Relaxed crystal structures

La2Au3Al (Pmm2), relaxed in r2SCAN:
{"group": "Pmm2", "cell": {"a": 3.825, "b": 4.624, "c": 8.198}, "sites": [["La", "1a", 0, 0, 0], ["La", "1b", 0, 0.5, 0.4784], ["Au", "1c", 0.5, 0, 0.331], ["Au", "1c", 0.5, 0, 0.6745], ["Au", "1d", 0.5, 0.5, 0.1308], ["Al", "1d", 0.5, 0.5, 0.8127]]}

La16Au24Al7Pb (Fmm2), relaxed in r2SCAN:
{"group": "Fmm2", "cell": {"a": 15.236, "b": 18.628, "c": 16.47}, "sites": [["Pb", "4a", 0, 0, -0.0014], ["Al", "4a", 0, 0, 0.5001], ["Al", "8c", 0, 0.2533, 0.002], ["Al", "8d", 0.2447, 0, -0.0004], ["Al", "8b", 0.25, 0.25, 0], ["Au", "4a", 0, 0, 0.1743], ["Au", "4a", 0, 0, 0.6573], ["Au", "8c", 0, 0.2513, 0.1591], ["Au", "8d", 0.2477, 0, 0.1589], ["Au", "8b", 0.25, 0.25, 0.159], ["Au", "8c", 0, 0.1375, 0.9242], ["Au", "8c", 0, 0.1239, 0.4316], ["Au", "16e", 0.2481, 0.125, 0.9309], ["Au", "8c", 0, 0.1289, 0.2608], ["Au", "8c", 0, 0.1236, 0.756], ["Au", "16e", 0.2494, 0.1249, 0.2587], ["La", "16e", 0.1244, 0.1265, 0.0958], ["La", "16e", 0.1266, 0.1236, 0.5925], ["La", "8d", 0.1252, 0, 0.3345], ["La", "8d", 0.1265, 0, 0.8285], ["La", "16e", 0.1258, 0.2504, 0.3324]]}

SrLa16Au24Al7 (Cm), relaxed in r2SCAN:
{"group": "Cm", "cell": {"a": 15.267, "b": 18.6, "c": 11.312, "beta": 132.97}, "sites": [["Sr", "2a", -0.0491, 0, 0.9718], ["Al", "2a", 0.225, 0, -0.0057], ["Al", "2a", 0.5271, 0, -0.0024], ["Al", "2a", 0.7367, 0, 0.001], ["Al", "4b", 0.975, 0.2531, 0.0099], ["Al", "4b", 0.279, 0.2494, 0.0007], ["Au", "2a", 0.1717, 0, 0.3272], ["Au", "2a", 0.3881, 0, 0.3067], ["Au", "2a", 0.6638, 0, 0.3081], ["Au", "2a", 0.9051, 0, 0.3183], ["Au", "4b", 0.1601, 0.2525, 0.3231], ["Au", "4b", 0.4111, 0.2477, 0.3191], ["Au", "4b", 0.9318, 0.1422, 0.8454], ["Au", "4b", 0.1769, 0.125, 0.863], ["Au", "4b", 0.4326, 0.1244, 0.8659], ["Au", "4b", 0.694, 0.1239, 0.864], ["Au", "4b", 0.2646, 0.127, 0.524], ["Au", "4b", 0.5036, 0.1248, 0.5159], ["Au", "4b", 0.7599, 0.1218, 0.5135], ["Au", "4b", 0.0084, 0.1268, 0.521], ["La", "4b", 0.2151, 0.1336, 0.1836], ["La", "4b", 0.466, 0.1165, 0.1849], ["La", "4b", 0.7178, 0.132, 0.1805], ["La", "4b", 0.9819, 0.128, 0.2228], ["La", "2a", 0.4548, 0, 0.6568], ["La", "2a", 0.6705, 0, 0.6107], ["La", "2a", 0.9506, 0, 0.6417], ["La", "2a", 0.2125, 0, 0.677], ["La", "4b", 0.4692, 0.2456, 0.6778], ["La", "4b", 0.7034, 0.2488, 0.6566]]}

SrLa16Au24Al7 (Cm), relaxed in PBEsol:
{"group": "Cm", "cell": {"a": 14.87, "b": 18.505, "c": 11.107, "beta": 132.46}, "sites": [["Sr", "2a", -0.0469, 0, 0.9767], ["Al", "2a", 0.2278, 0, -0.0044], ["Al", "2a", 0.5256, 0, -0.0016], ["Al", "2a", 0.7369, 0, 0.0019], ["Al", "4b", 0.9754, 0.2531, 0.009], ["Al", "4b", 0.2785, 0.2495, 0.0007], ["Au", "2a", 0.1776, 0, 0.3299], ["Au", "2a", 0.3867, 0, 0.3096], ["Au", "2a", 0.668, 0, 0.3111], ["Au", "2a", 0.9046, 0, 0.3198], ["Au", "4b", 0.1608, 0.2521, 0.3235], ["Au", "4b", 0.4123, 0.2479, 0.321], ["Au", "4b", 0.9304, 0.141, 0.8444], ["Au", "4b", 0.1769, 0.125, 0.861], ["Au", "4b", 0.4292, 0.1242, 0.8632], ["Au", "4b", 0.6963, 0.1234, 0.8621], ["Au", "4b", 0.2652, 0.1269, 0.522], ["Au", "4b", 0.5032, 0.1245, 0.5155], ["Au", "4b", 0.7613, 0.1226, 0.5116], ["Au", "4b", 0.006, 0.1266, 0.5193], ["La", "4b", 0.2146, 0.1344, 0.1815], ["La", "4b", 0.4677, 0.1163, 0.1876], ["La", "4b", 0.7169, 0.1322, 0.1782], ["La", "4b", 0.9819, 0.1276, 0.2215], ["La", "2a", 0.4571, 0, 0.66], ["La", "2a", 0.6735, 0, 0.6118], ["La", "2a", 0.952, 0, 0.645], ["La", "2a", 0.2104, 0, 0.6722], ["La", "4b", 0.4689, 0.2454, 0.6779], ["La", "4b", 0.7023, 0.2493, 0.6541]]}

La16Au24Al7I (Cm), relaxed in r2SCAN:
{"group": "Cm", "cell": {"a": 15.312, "b": 18.55, "c": 11.245, "beta": 132.82}, "sites": [["I", "2a", 0.9845, 0, 0.9897], ["Al", "2a", 0.2473, 0, 0.0003], ["Al", "2a", 0.5229, 0, 0.0021], ["Al", "2a", 0.7307, 0, 0.0027], ["Al", "4b", 0.9718, 0.2544, 0.0092], ["Al", "4b", 0.2786, 0.2489, 0.0009], ["Au", "2a", 0.1925, 0, 0.3594], ["Au", "2a", 0.3909, 0, 0.3129], ["Au", "2a", 0.6689, 0, 0.3156], ["Au", "2a", 0.9009, 0, 0.3177], ["Au", "4b", 0.1557, 0.2511, 0.3179], ["Au", "4b", 0.4111, 0.2491, 0.318], ["Au", "4b", 0.9208, 0.1448, 0.8428], ["Au", "4b", 0.1794, 0.1245, 0.8614], ["Au", "4b", 0.4307, 0.1246, 0.8645], ["Au", "4b", 0.686, 0.1252, 0.8625], ["Au", "4b", 0.2636, 0.1305, 0.5219], ["Au", "4b", 0.5041, 0.1241, 0.5161], ["Au", "4b", 0.7596, 0.1224, 0.5132], ["Au", "4b", 0.0071, 0.1246, 0.5178], ["La", "4b", 0.2145, 0.132, 0.1796], ["La", "4b", 0.4719, 0.1157, 0.1949], ["La", "4b", 0.7149, 0.132, 0.1784], ["La", "4b", 0.973, 0.1212, 0.203], ["La", "2a", 0.4592, 0, 0.6665], ["La", "2a", 0.6955, 0, 0.6538], ["La", "2a", 0.9578, 0, 0.6596], ["La", "2a", 0.2147, 0, 0.678], ["La", "4b", 0.4653, 0.2489, 0.6745], ["La", "4b", 0.6985, 0.2501, 0.6509]]}

La16Au23Al7SiI (P1), relaxed in r2SCAN:
{"group": "P1", "cell": {"a": 12.073, "b": 12.108, "c": 11.181, "alpha": 116.06, "beta": 115.35, "gamma": 101.17}, "sites": [["I", "1a", 0.999, 0.9765, 0.9924], ["Si", "1a", 0.7789, 0.0742, 0.8401], ["Al", "1a", 0.2498, 0.2474, 0.0009], ["Al", "1a", 0.5262, 0.5289, 0.0076], ["Al", "1a", 0.7294, 0.7286, 0.0051], ["Al", "1a", 0.7106, 0.2223, -0.0046], ["Al", "1a", 0.2313, 0.7163, 0.0127], ["Al", "1a", 0.0299, 0.5262, 0.0005], ["Al", "1a", 0.524, 0.0275, -0.0014], ["Au", "1a", 0.189, 0.1906, 0.3586], ["Au", "1a", 0.3921, 0.3913, 0.3136], ["Au", "1a", 0.6684, 0.6749, 0.325], ["Au", "1a", 0.9041, 0.9058, 0.3201], ["Au", "1a", 0.9003, 0.4019, 0.31], ["Au", "1a", 0.4123, 0.9062, 0.3253], ["Au", "1a", 0.1598, 0.6557, 0.3176], ["Au", "1a", 0.6622, 0.1634, 0.3158], ["Au", "1a", 0.0715, 0.7699, 0.8427], ["Au", "1a", 0.059, 0.3058, 0.861], ["Au", "1a", 0.3035, 0.054, 0.8622], ["Au", "1a", 0.3096, 0.5558, 0.8647], ["Au", "1a", 0.5512, 0.3095, 0.8643], ["Au", "1a", 0.5568, 0.805, 0.8633], ["Au", "1a", 0.8131, 0.5621, 0.8652], ["Au", "1a", 0.1295, 0.3927, 0.5175], ["Au", "1a", 0.3903, 0.1328, 0.5209], ["Au", "1a", 0.3784, 0.626, 0.514], ["Au", "1a", 0.6306, 0.3835, 0.5163], ["Au", "1a", 0.6442, 0.891, 0.5359], ["Au", "1a", 0.8815, 0.6372, 0.513], ["Au", "1a", 0.8824, 0.1342, 0.5149], ["Au", "1a", 0.1287, 0.8806, 0.5172], ["La", "1a", 0.0722, 0.333, 0.1636], ["La", "1a", 0.3495, 0.0834, 0.1834], ["La", "1a", 0.3574, 0.5883, 0.1987], ["La", "1a", 0.5895, 0.3569, 0.1943], ["La", "1a", 0.5887, 0.8534, 0.1896], ["La", "1a", 0.8474, 0.5858, 0.1836], ["La", "1a", 0.8442, 0.085, 0.1791], ["La", "1a", 0.096, 0.8495, 0.2046], ["La", "1a", 0.4569, 0.4591, 0.6645], ["La", "1a", 0.6974, 0.6998, 0.6618], ["La", "1a", 0.9579, 0.9643, 0.6656], ["La", "1a", 0.211, 0.2153, 0.6748], ["La", "1a", 0.2152, 0.7102, 0.6699], ["La", "1a", 0.7131, 0.2228, 0.6765], ["La", "1a", 0.4474, 0.9484, 0.6524], ["La", "1a", 0.9497, 0.4471, 0.6481]]}

La16CuAu23Al7I (P1), relaxed in r2SCAN:
{"group": "P1", "cell": {"a": 12.012, "b": 11.995, "c": 11.227, "alpha": 115.69, "beta": 115.72, "gamma": 100.7}, "sites": [["I", "1a", 0.9698, 0.9909, 0.9793], ["Cu", "1a", 0.7675, 0.0519, 0.84], ["Al", "1a", 0.248, 0.2484, 0.0003], ["Al", "1a", 0.5234, 0.5242, 0.0036], ["Al", "1a", 0.729, 0.7302, 0.002], ["Al", "1a", 0.7213, 0.2219, 0.003], ["Al", "1a", 0.226, 0.719, 0.01], ["Al", "1a", 0.0302, 0.5293, 0.0017], ["Al", "1a", 0.5283, 0.0299, 0.0002], ["Au", "1a", 0.191, 0.191, 0.3545], ["Au", "1a", 0.3915, 0.3911, 0.3129], ["Au", "1a", 0.6684, 0.6723, 0.3194], ["Au", "1a", 0.9, 0.9011, 0.3169], ["Au", "1a", 0.9038, 0.4057, 0.3156], ["Au", "1a", 0.4091, 0.9054, 0.3205], ["Au", "1a", 0.1619, 0.6623, 0.3179], ["Au", "1a", 0.6595, 0.1619, 0.3174], ["Au", "1a", 0.0645, 0.7803, 0.8458], ["Au", "1a", 0.0558, 0.3058, 0.8621], ["Au", "1a", 0.3045, 0.0554, 0.861], ["Au", "1a", 0.3052, 0.5556, 0.8647], ["Au", "1a", 0.5568, 0.3068, 0.8655], ["Au", "1a", 0.5607, 0.8114, 0.8612], ["Au", "1a", 0.8104, 0.5609, 0.8625], ["Au", "1a", 0.1331, 0.3941, 0.5218], ["Au", "1a", 0.3945, 0.1344, 0.522], ["Au", "1a", 0.3779, 0.6276, 0.5152], ["Au", "1a", 0.6275, 0.3779, 0.5165], ["Au", "1a", 0.644, 0.8905, 0.5304], ["Au", "1a", 0.8824, 0.6368, 0.5133], ["Au", "1a", 0.8824, 0.1326, 0.5188], ["Au", "1a", 0.1318, 0.884, 0.5171], ["La", "1a", 0.0823, 0.3471, 0.1787], ["La", "1a", 0.3459, 0.0822, 0.1785], ["La", "1a", 0.3573, 0.5898, 0.1975], ["La", "1a", 0.5886, 0.3558, 0.1927], ["La", "1a", 0.5828, 0.848, 0.1799], ["La", "1a", 0.8475, 0.5841, 0.1796], ["La", "1a", 0.8515, 0.0951, 0.2043], ["La", "1a", 0.0921, 0.8541, 0.1992], ["La", "1a", 0.4577, 0.4586, 0.6655], ["La", "1a", 0.6938, 0.6923, 0.6515], ["La", "1a", 0.9582, 0.9575, 0.6588], ["La", "1a", 0.2145, 0.2152, 0.6772], ["La", "1a", 0.2157, 0.715, 0.6749], ["La", "1a", 0.7165, 0.2152, 0.6796], ["La", "1a", 0.4491, 0.9501, 0.6517], ["La", "1a", 0.9479, 0.4492, 0.6511]]}

La16Au24Al7At (Cm), relaxed in r2SCAN:
{"group": "Cm", "cell": {"a": 15.326, "b": 18.595, "c": 11.259, "beta": 132.86}, "sites": [["At", "2a", 0.9856, 0, 0.9896], ["Al", "2a", 0.2463, 0, -0.0001], ["Al", "2a", 0.5216, 0, 0.0017], ["Al", "2a", 0.7326, 0, 0.0025], ["Al", "4b", 0.9724, 0.2549, 0.0099], ["Al", "4b", 0.2786, 0.2488, 0.001], ["Au", "2a", 0.1931, 0, 0.362], ["Au", "2a", 0.3907, 0, 0.3129], ["Au", "2a", 0.668, 0, 0.3148], ["Au", "2a", 0.9017, 0, 0.3174], ["Au", "4b", 0.1564, 0.2515, 0.3184], ["Au", "4b", 0.411, 0.2491, 0.3186], ["Au", "4b", 0.9207, 0.1465, 0.8416], ["Au", "4b", 0.1792, 0.1245, 0.8619], ["Au", "4b", 0.4306, 0.1243, 0.8648], ["Au", "4b", 0.6867, 0.1252, 0.8629], ["Au", "4b", 0.2639, 0.1308, 0.5223], ["Au", "4b", 0.5041, 0.1242, 0.5161], ["Au", "4b", 0.7595, 0.1222, 0.5128], ["Au", "4b", 0.0071, 0.1248, 0.518], ["La", "4b", 0.2164, 0.1331, 0.1824], ["La", "4b", 0.4714, 0.1157, 0.1943], ["La", "4b", 0.7148, 0.1313, 0.1779], ["La", "4b", 0.9742, 0.1227, 0.2062], ["La", "2a", 0.4599, 0, 0.6672], ["La", "2a", 0.6915, 0, 0.6474], ["La", "2a", 0.9563, 0, 0.6543], ["La", "2a", 0.2144, 0, 0.6776], ["La", "4b", 0.4657, 0.2486, 0.6744], ["La", "4b", 0.6989, 0.2502, 0.6515]]}

KLa16Au24Al7 (Cm), relaxed in r2SCAN:
{"group": "Cm", "cell": {"a": 15.285, "b": 18.594, "c": 11.297, "beta": 133}, "sites": [["K", "2a", -0.0505, 0, 0.9711], ["Al", "2a", 0.228, 0, -0.0046], ["Al", "2a", 0.527, 0, -0.0014], ["Al", "2a", 0.7314, 0, 0.0006], ["Al", "4b", 0.9751, 0.2539, 0.0111], ["Al", "4b", 0.2785, 0.2493, 0.0006], ["Au", "2a", 0.1756, 0, 0.3342], ["Au", "2a", 0.3888, 0, 0.3083], ["Au", "2a", 0.6638, 0, 0.3099], ["Au", "2a", 0.9042, 0, 0.317], ["Au", "4b", 0.1585, 0.2527, 0.3229], ["Au", "4b", 0.4121, 0.2482, 0.3186], ["Au", "4b", 0.9328, 0.1443, 0.8454], ["Au", "4b", 0.1764, 0.1249, 0.8625], ["Au", "4b", 0.4326, 0.1244, 0.8659], ["Au", "4b", 0.6899, 0.1242, 0.8635], ["Au", "4b", 0.2637, 0.1282, 0.5232], ["Au", "4b", 0.5035, 0.1247, 0.5152], ["Au", "4b", 0.7599, 0.1214, 0.515], ["Au", "4b", 0.0093, 0.1261, 0.5199], ["La", "4b", 0.2156, 0.1339, 0.1846], ["La", "4b", 0.4662, 0.116, 0.1862], ["La", "4b", 0.7177, 0.1321, 0.1817], ["La", "4b", 0.9793, 0.1264, 0.2166], ["La", "2a", 0.4546, 0, 0.6575], ["La", "2a", 0.6746, 0, 0.6196], ["La", "2a", 0.9515, 0, 0.6436], ["La", "2a", 0.213, 0, 0.6776], ["La", "4b", 0.4677, 0.2466, 0.675], ["La", "4b", 0.703, 0.2485, 0.6565]]}

La16NiAu23Al7At (P1), relaxed in r2SCAN:
{"group": "P1", "cell": {"a": 12.041, "b": 12.028, "c": 11.214, "alpha": 115.62, "beta": 115.71, "gamma": 101.09}, "sites": [["At", "1a", 0.9923, 0.9924, 0.9935], ["Ni", "1a", 0.548, 0.3033, 0.8667], ["Al", "1a", 0.2663, 0.2674, 0.0009], ["Al", "1a", 0.4802, 0.473, 0.9965], ["Al", "1a", 0.7554, 0.7575, 0.0026], ["Al", "1a", 0.709, 0.2319, 0.0015], ["Al", "1a", 0.2285, 0.7191, 0.0117], ["Al", "1a", 0.0302, 0.5299, 0.0012], ["Al", "1a", 0.5268, 0.0286, 0.0006], ["Au", "1a", 0.2071, 0.2021, 0.3667], ["Au", "1a", 0.3899, 0.39, 0.316], ["Au", "1a", 0.6644, 0.6661, 0.3129], ["Au", "1a", 0.9004, 0.9009, 0.3139], ["Au", "1a", 0.9104, 0.4143, 0.3148], ["Au", "1a", 0.4156, 0.9163, 0.3223], ["Au", "1a", 0.1503, 0.6532, 0.3169], ["Au", "1a", 0.655, 0.153, 0.318], ["Au", "1a", 0.7654, 0.0594, 0.844], ["Au", "1a", 0.0593, 0.7679, 0.8399], ["Au", "1a", 0.0604, 0.3111, 0.8604], ["Au", "1a", 0.3069, 0.0577, 0.8597], ["Au", "1a", 0.2966, 0.5446, 0.8638], ["Au", "1a", 0.5672, 0.8179, 0.8624], ["Au", "1a", 0.8187, 0.5705, 0.8616], ["Au", "1a", 0.1369, 0.3969, 0.5197], ["Au", "1a", 0.4078, 0.1463, 0.5425], ["Au", "1a", 0.3751, 0.6237, 0.5173], ["Au", "1a", 0.6252, 0.3763, 0.517], ["Au", "1a", 0.6413, 0.887, 0.5135], ["Au", "1a", 0.885, 0.6409, 0.5096], ["Au", "1a", 0.8776, 0.127, 0.5151], ["Au", "1a", 0.1225, 0.8733, 0.5132], ["La", "1a", 0.0805, 0.3454, 0.172], ["La", "1a", 0.3463, 0.082, 0.1743], ["La", "1a", 0.3571, 0.5975, 0.2095], ["La", "1a", 0.5947, 0.355, 0.2042], ["La", "1a", 0.5797, 0.8314, 0.1634], ["La", "1a", 0.8152, 0.566, 0.1427], ["La", "1a", 0.854, 0.107, 0.2111], ["La", "1a", 0.1046, 0.8558, 0.215], ["La", "1a", 0.4708, 0.4671, 0.6913], ["La", "1a", 0.6901, 0.6912, 0.6436], ["La", "1a", 0.9586, 0.9599, 0.6583], ["La", "1a", 0.2082, 0.2024, 0.6616], ["La", "1a", 0.2167, 0.7146, 0.6772], ["La", "1a", 0.7177, 0.2194, 0.6819], ["La", "1a", 0.4433, 0.9489, 0.649], ["La", "1a", 0.9469, 0.4446, 0.6452]]}
